Relaxed crystal structures

Cs2Hg15Cd2 (R-3m), relaxed in r2SCAN:
{"group": "R-3m", "cell": {"a": 10.675, "c": 17.164}, "sites": [["Cs", "6c", 0, 0, 0.3353], ["Hg", "9d", 0.5, 0, 0.5], ["Hg", "18f", 0.2901, 0, 0], ["Hg", "18h", 0.164, 0.836, 0.4745], ["Cd", "6c", 0, 0, 0.0931]]}

La2Cd17 (R-3m), relaxed in r2SCAN:
{"group": "R-3m", "cell": {"a": 10.063, "c": 14.812}, "sites": [["La", "6c", 0, 0, 0.3339], ["Cd", "9d", 0.5, 0, 0.5], ["Cd", "18f", 0.2978, 0, 0], ["Cd", "18h", 0.1608, 0.8392, 0.4831], ["Cd", "6c", 0, 0, 0.1006]]}

Nb2Be17 (R-3m), relaxed in PBEsol:
{"group": "R-3m", "cell": {"a": 7.337, "c": 10.681}, "sites": [["Nb", "6c", 0, 0, 0.3398], ["Be", "9d", 0.5, 0, 0.5], ["Be", "18f", 0.2946, 0, 0], ["Be", "18h", 0.1641, 0.8359, 0.4889], ["Be", "6c", 0, 0, 0.099]]}

K2Cd17 (R-3m), relaxed in PBEsol:
{"group": "R-3m", "cell": {"a": 10.16, "c": 14.822}, "sites": [["K", "6c", 0, 0, 0.3405], ["Cd", "9d", 0.5, 0, 0.5], ["Cd", "18f", 0.2979, 0, 0], ["Cd", "18h", 0.164, 0.836, 0.4843], ["Cd", "6c", 0, 0, 0.1]]}

Na2Zn17 (R-3m), relaxed in PBEsol:
{"group": "R-3m", "cell": {"a": 8.905, "c": 12.862}, "sites": [["Na", "6c", 0, 0, 0.3424], ["Zn", "9d", 0.5, 0, 0.5], ["Zn", "18f", 0.3006, 0, 0], ["Zn", "18h", 0.1647, 0.8353, 0.4865], ["Zn", "6c", 0, 0, 0.1014]]}

Na2Zn17 (R-3m), relaxed in r2SCAN:
{"group": "R-3m", "cell": {"a": 8.928, "c": 12.967}, "sites": [["Na", "6c", 0, 0, 0.3416], ["Zn", "9d", 0.5, 0, 0.5], ["Zn", "18f", 0.2993, 0, 0], ["Zn", "18h", 0.1653, 0.8347, 0.4866], ["Zn", "6c", 0, 0, 0.1013]]}

Na2Zn15Al2 (R-3m), relaxed in PBEsol:
{"group": "R-3m", "cell": {"a": 8.937, "c": 12.953}, "sites": [["Na", "6c", 0, 0, 0.346], ["Zn", "9d", 0.5, 0, 0.5], ["Zn", "18f", 0.3048, 0, 0], ["Zn", "18h", 0.1642, 0.8358, 0.4877], ["Al", "6c", 0, 0, 0.1007]]}

Na2Mg2Zn15 (R-3m), relaxed in r2SCAN:
{"group": "R-3m", "cell": {"a": 9.113, "c": 12.915}, "sites": [["Na", "6c", 0, 0, 0.3521], ["Zn", "9d", 0.5, 0, 0.5], ["Zn", "18f", 0.2998, 0, 0], ["Zn", "18h", 0.1631, 0.8369, 0.4846], ["Mg", "6c", 0, 0, 0.1101]]}

Na2Zn11Al6 (R-3m), relaxed in PBEsol:
{"group": "R-3m", "cell": {"a": 8.938, "c": 13.414}, "sites": [["Na", "6c", 0, 0, 0.3431], ["Zn", "9d", 0.5, 0, 0.5], ["Al", "18f", 0.304, 0, 0], ["Zn", "18h", 0.1647, 0.8353, 0.4887], ["Zn", "6c", 0, 0, 0.0983]]}

Na2Zn12Al5 (R-3m), relaxed in r2SCAN:
{"group": "R-3m", "cell": {"a": 9.029, "c": 13.1}, "sites": [["Na", "6c", 0, 0, 0.3446], ["Al", "9d", 0.5, 0, 0.5], ["Zn", "18f", 0.3054, 0, 0], ["Zn", "18h", 0.1642, 0.8358, 0.4892], ["Al", "6c", 0, 0, 0.0993]]}

Na2Zn9Al8 (R-3m), relaxed in r2SCAN:
{"group": "R-3m", "cell": {"a": 9.023, "c": 13.336}, "sites": [["Na", "6c", 0, 0, 0.3492], ["Zn", "9d", 0.5, 0, 0.5], ["Al", "18f", 0.3036, 0, 0], ["Zn", "18h", 0.1651, 0.8349, 0.4884], ["Al", "6c", 0, 0, 0.1004]]}

Na2Zn9Al8 (R-3m), relaxed in r2SCAN:
{"group": "R-3m", "cell": {"a": 9.272, "c": 12.902}, "sites": [["Na", "6c", 0, 0, 0.3466], ["Zn", "9d", 0.5, 0, 0.5], ["Zn", "18f", 0.2956, 0, 0], ["Al", "18h", 0.1677, 0.8323, 0.4849], ["Al", "6c", 0, 0, 0.102]]}

Na2Zn9Al8 (P63/mmc), relaxed in r2SCAN:
{"group": "P6_3/mmc", "cell": {"a": 9.054, "c": 8.844}, "sites": [["Na", "2b", 0, 0, 0.25], ["Na", "2d", "1/3", "2/3", 0.75], ["Al", "4f", "1/3", "2/3", 0.1017], ["Zn", "6g", 0.5, 0, 0], ["Al", "12j", 0.3278, 0.9682, 0.25], ["Zn", "12k", 0.1633, 0.3266, 0.9812]]}
